Relaxed structures: Pm-3m BaSnO3(110) on P42/mnm Bi2MgO6(110)

3 cells of BaSnO3(110) on 1 of Bi2MgO6(110), with [1-11] along [1-10]; the film is strained by −3.3% and −4.4% in the plane and +2.6% along its normal. The learned potential PET-MAD placed the film on the substrate, for up to three pairs of terminations. DFT then relaxed up to 6 Å on each side of the interface, with the rest of the substrate held and the rest of the film rigid, and the same atoms of each slab alone.

The interface (21 Ba, 28 Bi, 14 Mg, 147 O and 21 Sn atoms), relaxed in r2SCAN+rVV10:
231
Lattice="6.825 0 0 0 9.7636 0 0 0 57.6" pbc="T T F"
O 3.411 0 6.535
O 3.395 3.241 6.64
O 3.41 6.523 6.636
O 1.311 4.885 7.706
O 5.515 4.88 7.712
O 1.261 1.596 7.824
Bi 3.416 1.639 7.819
O 5.57 1.603 7.8
Mg 3.411 4.882 7.817
Bi 3.414 8.125 7.818
O 1.259 8.166 7.819
O 5.568 8.167 7.814
Mg 0 0.001 8.093
Bi 0.006 3.227 8.069
Bi 6.824 6.538 8.066
O 3.42 9.762 9.218
O 3.411 3.244 9.273
O 3.414 6.515 9.271
O 6.821 0 10.071
O 6.822 3.287 10.095
O 6.823 6.475 10.093
Mg 3.412 9.762 11.335
Bi 0 1.624 11.436
O 2.086 1.603 11.373
O 4.739 1.604 11.374
Bi 3.412 3.255 11.367
O 2.055 4.881 11.393
O 4.766 4.881 11.395
Mg 6.822 4.881 11.435
Bi 3.41 6.508 11.366
Bi 0 8.14 11.436
O 2.085 8.159 11.375
O 4.739 8.157 11.377
O 0 0 12.739
O 0 3.273 12.699
O 0 6.491 12.699
O 3.413 0 13.451
O 3.413 3.273 13.49
O 3.413 6.491 13.49
Mg 0 0 14.801
O 1.311 1.609 14.801
Bi 3.413 1.628 14.801
O 5.514 1.609 14.801
Bi 0 3.253 14.801
O 1.35 4.882 14.801
Mg 3.413 4.882 14.801
O 5.475 4.882 14.801
Bi 0 6.51 14.801
Bi 3.413 8.135 14.801
O 1.311 8.155 14.801
O 5.514 8.155 14.801
O 3.413 3.273 16.111
O 3.413 6.491 16.111
O 3.413 0 16.151
O 0 0 16.863
O 0 3.273 16.903
O 0 6.491 16.903
Mg 3.413 0 18.213
Bi 0 1.628 18.213
O 2.102 1.609 18.213
O 4.723 1.609 18.213
Bi 3.413 3.253 18.213
Mg 0 4.882 18.213
O 2.062 4.882 18.213
O 4.763 4.882 18.213
Bi 3.413 6.51 18.213
Bi 0 8.135 18.213
O 2.102 8.155 18.213
O 4.723 8.155 18.213
O 0 3.273 19.524
O 0 6.491 19.524
O 0 0 19.564
O 3.413 0 20.276
O 3.413 3.273 20.315
O 3.413 6.491 20.315
Mg 0 0 21.626
O 1.311 1.609 21.626
Bi 3.413 1.628 21.626
O 5.514 1.609 21.626
Bi 0 3.253 21.626
O 1.35 4.882 21.626
Mg 3.413 4.882 21.626
O 5.475 4.882 21.626
Bi 0 6.51 21.626
Bi 3.413 8.135 21.626
O 1.311 8.155 21.626
O 5.514 8.155 21.626
O 3.413 3.273 22.936
O 3.413 6.491 22.936
O 3.413 0 22.976
O 0 0 23.688
O 0 3.273 23.728
O 0 6.491 23.728
Bi 0.007 1.645 25.008
O 4.726 1.588 25.033
Mg 0.001 4.883 25.038
O 2.07 4.854 25.05
O 4.757 4.912 25.049
Bi 6.819 8.119 25.007
O 2.101 8.177 25.034
Mg 3.414 0.001 25.091
O 2.104 1.619 25.078
Bi 3.442 3.25 25.066
Bi 3.385 6.515 25.067
O 4.723 8.146 25.078
O 0.001 0.001 26.275
O 6.672 3.289 26.334
O 0.156 6.477 26.334
O 3.496 3.272 27.168
O 3.335 6.496 27.171
O 3.416 0.002 27.45
O 1.24 1.693 28.127
O 5.591 8.072 28.127
Mg 0.001 0.002 28.161
Bi 6.662 3.218 28.436
Bi 0.172 6.55 28.436
O 5.44 1.492 28.49
Mg 3.416 4.885 28.46
O 1.393 8.278 28.484
Bi 3.301 1.739 28.638
O 1.318 4.766 28.62
O 5.516 5.003 28.629
Bi 3.531 8.029 28.641
O 3.738 3.389 29.835
O 3.088 6.38 29.845
O 2.355 0.878 30.378
O 4.487 8.893 30.376
O 0.061 2.66 30.46
O 6.783 7.114 30.461
Ba 0.012 0.006 31.627
Sn 3.425 0.007 31.851
Ba 2.246 3.218 31.911
Sn 5.703 3.239 31.925
Sn 1.151 6.538 31.919
Ba 4.605 6.559 31.911
O 4.635 1.596 32.031
O 0.014 4.888 32.033
O 2.213 8.184 32.034
O 2.274 0.846 33.342
O 4.521 4.105 33.29
O 2.33 5.674 33.29
O 4.578 8.933 33.341
O 0.006 2.445 33.402
O 0.02 7.331 33.4
Ba 4.569 1.611 34.849
Ba 2.283 8.167 34.848
O 0.013 0.007 34.893
Sn 1.151 1.627 34.855
O 2.293 3.269 34.869
Ba 0.014 4.89 34.876
Sn 3.426 4.889 34.86
O 4.559 6.51 34.868
Sn 5.701 8.152 34.854
O 2.289 0.821 36.346
O 0.014 2.449 36.346
O 4.564 4.076 36.346
O 2.289 5.703 36.346
O 0.014 7.33 36.346
O 4.564 8.958 36.346
Ba 0.014 0.008 37.842
Sn 3.426 0.008 37.842
O 4.564 1.635 37.842
Ba 2.289 3.262 37.842
Sn 5.701 3.262 37.842
O 0.014 4.89 37.842
Sn 1.151 6.517 37.842
Ba 4.564 6.517 37.842
O 2.289 8.144 37.842
O 2.289 0.821 39.338
O 0.014 2.449 39.338
O 4.564 4.076 39.338
O 2.289 5.703 39.338
O 0.014 7.33 39.338
O 4.564 8.958 39.338
O 0.014 0.008 40.834
Sn 1.151 1.635 40.834
Ba 4.564 1.635 40.834
O 2.289 3.262 40.834
Ba 0.014 4.89 40.834
Sn 3.426 4.89 40.834
O 4.564 6.517 40.834
Ba 2.289 8.144 40.834
Sn 5.701 8.144 40.834
O 2.289 0.821 42.33
O 0.014 2.449 42.33
O 4.564 4.076 42.33
O 2.289 5.703 42.33
O 0.014 7.33 42.33
O 4.564 8.958 42.33
Ba 0.014 0.008 43.826
Sn 3.426 0.008 43.826
O 4.564 1.635 43.826
Ba 2.289 3.262 43.826
Sn 5.701 3.262 43.826
O 0.014 4.89 43.826
Sn 1.151 6.517 43.826
Ba 4.564 6.517 43.826
O 2.289 8.144 43.826
O 2.289 0.821 45.322
O 0.014 2.449 45.322
O 4.564 4.076 45.322
O 2.289 5.703 45.322
O 0.014 7.33 45.322
O 4.564 8.958 45.322
O 0.019 0.004 46.807
Sn 1.152 1.635 46.831
Ba 4.547 1.645 46.764
O 2.294 3.259 46.807
Sn 3.427 4.889 46.831
Ba 6.822 4.899 46.764
O 4.569 6.513 46.807
Sn 5.702 8.144 46.831
Ba 2.272 8.154 46.764
O 6.744 2.515 48.169
O 2.194 5.77 48.169
O 4.469 9.024 48.169
O 2.206 0.882 48.439
O 4.481 4.137 48.439
O 6.755 7.391 48.439
Sn 5.749 3.233 49.746
Sn 1.199 6.488 49.746
Sn 3.474 9.742 49.746
Ba 6.751 0.089 50.029
O 4.306 1.819 49.967
Ba 2.201 3.343 50.029
O 6.581 5.074 49.967
Ba 4.476 6.598 50.029
O 2.031 8.329 49.967
O 0.098 2.393 51.05
O 2.373 5.648 51.05
O 4.647 8.902 51.05

The strained slab of Pm-3m BaSnO3(110) alone (21 Ba, 63 O and 21 Sn atoms), relaxed in r2SCAN+rVV10:
105
Lattice="6.825 0 0 0 9.7636 0 0 0 33.6" pbc="T T F"
O 0.107 2.402 6.598
O 2.381 5.657 6.598
O 4.657 8.91 6.599
Ba 6.758 0.092 7.606
Ba 2.208 3.347 7.606
Ba 4.483 6.601 7.609
O 4.316 1.819 7.686
O 6.591 5.074 7.689
O 2.042 8.329 7.689
Sn 5.752 3.237 7.89
Sn 1.202 6.492 7.89
Sn 3.478 9.746 7.89
O 2.219 0.882 9.205
O 4.493 4.135 9.206
O 6.769 7.391 9.205
O 6.753 2.519 9.466
O 2.204 5.774 9.465
O 4.479 9.029 9.466
O 0.022 0.012 10.838
Sn 1.158 1.641 10.804
O 2.297 3.267 10.838
Sn 3.432 4.895 10.804
O 4.572 6.521 10.837
Sn 5.708 8.15 10.805
Ba 4.551 1.653 10.859
Ba 0.001 4.907 10.858
Ba 2.276 8.162 10.858
O 2.292 0.829 12.313
O 0.017 2.456 12.313
O 4.567 4.083 12.313
O 2.292 5.71 12.313
O 0.017 7.338 12.313
O 4.567 8.965 12.313
Ba 0.017 0.015 13.809
Sn 3.429 0.015 13.809
O 4.567 1.642 13.809
Ba 2.292 3.27 13.809
Sn 5.704 3.27 13.809
O 0.017 4.897 13.809
Sn 1.154 6.524 13.809
Ba 4.567 6.524 13.809
O 2.292 8.151 13.809
O 2.292 0.829 15.305
O 0.017 2.456 15.305
O 4.567 4.083 15.305
O 2.292 5.71 15.305
O 0.017 7.338 15.305
O 4.567 8.965 15.305
O 0.017 0.015 16.801
Sn 1.154 1.642 16.801
Ba 4.567 1.642 16.801
O 2.292 3.27 16.801
Ba 0.017 4.897 16.801
Sn 3.429 4.897 16.801
O 4.567 6.524 16.801
Ba 2.292 8.151 16.801
Sn 5.704 8.151 16.801
O 2.292 0.829 18.297
O 0.017 2.456 18.297
O 4.567 4.083 18.297
O 2.292 5.71 18.297
O 0.017 7.338 18.297
O 4.567 8.965 18.297
Ba 0.017 0.015 19.793
Sn 3.429 0.015 19.793
O 4.567 1.642 19.793
Ba 2.292 3.27 19.793
Sn 5.704 3.27 19.793
O 0.017 4.897 19.793
Sn 1.154 6.524 19.793
Ba 4.567 6.524 19.793
O 2.292 8.151 19.793
O 2.292 0.829 21.289
O 0.017 2.456 21.289
O 4.567 4.083 21.289
O 2.292 5.71 21.289
O 0.017 7.338 21.289
O 4.567 8.965 21.289
Ba 4.55 1.652 22.732
Ba 0 4.907 22.732
Ba 2.275 8.161 22.732
O 0.022 0.011 22.774
Sn 1.155 1.642 22.798
O 2.297 3.266 22.774
Sn 3.43 4.897 22.798
O 4.572 6.52 22.774
Sn 5.705 8.151 22.798
O 6.747 2.522 24.137
O 2.197 5.777 24.137
O 4.472 9.031 24.137
O 2.209 0.89 24.406
O 4.484 4.144 24.406
O 6.759 7.399 24.406
Sn 5.752 3.24 25.713
Sn 1.202 6.495 25.713
Sn 3.477 9.75 25.713
O 4.309 1.827 25.935
O 6.584 5.081 25.935
O 2.034 8.336 25.935
Ba 6.754 0.096 25.997
Ba 2.204 3.35 25.997
Ba 4.479 6.605 25.997
O 0.101 2.401 27.017
O 2.376 5.655 27.017
O 4.651 8.91 27.017
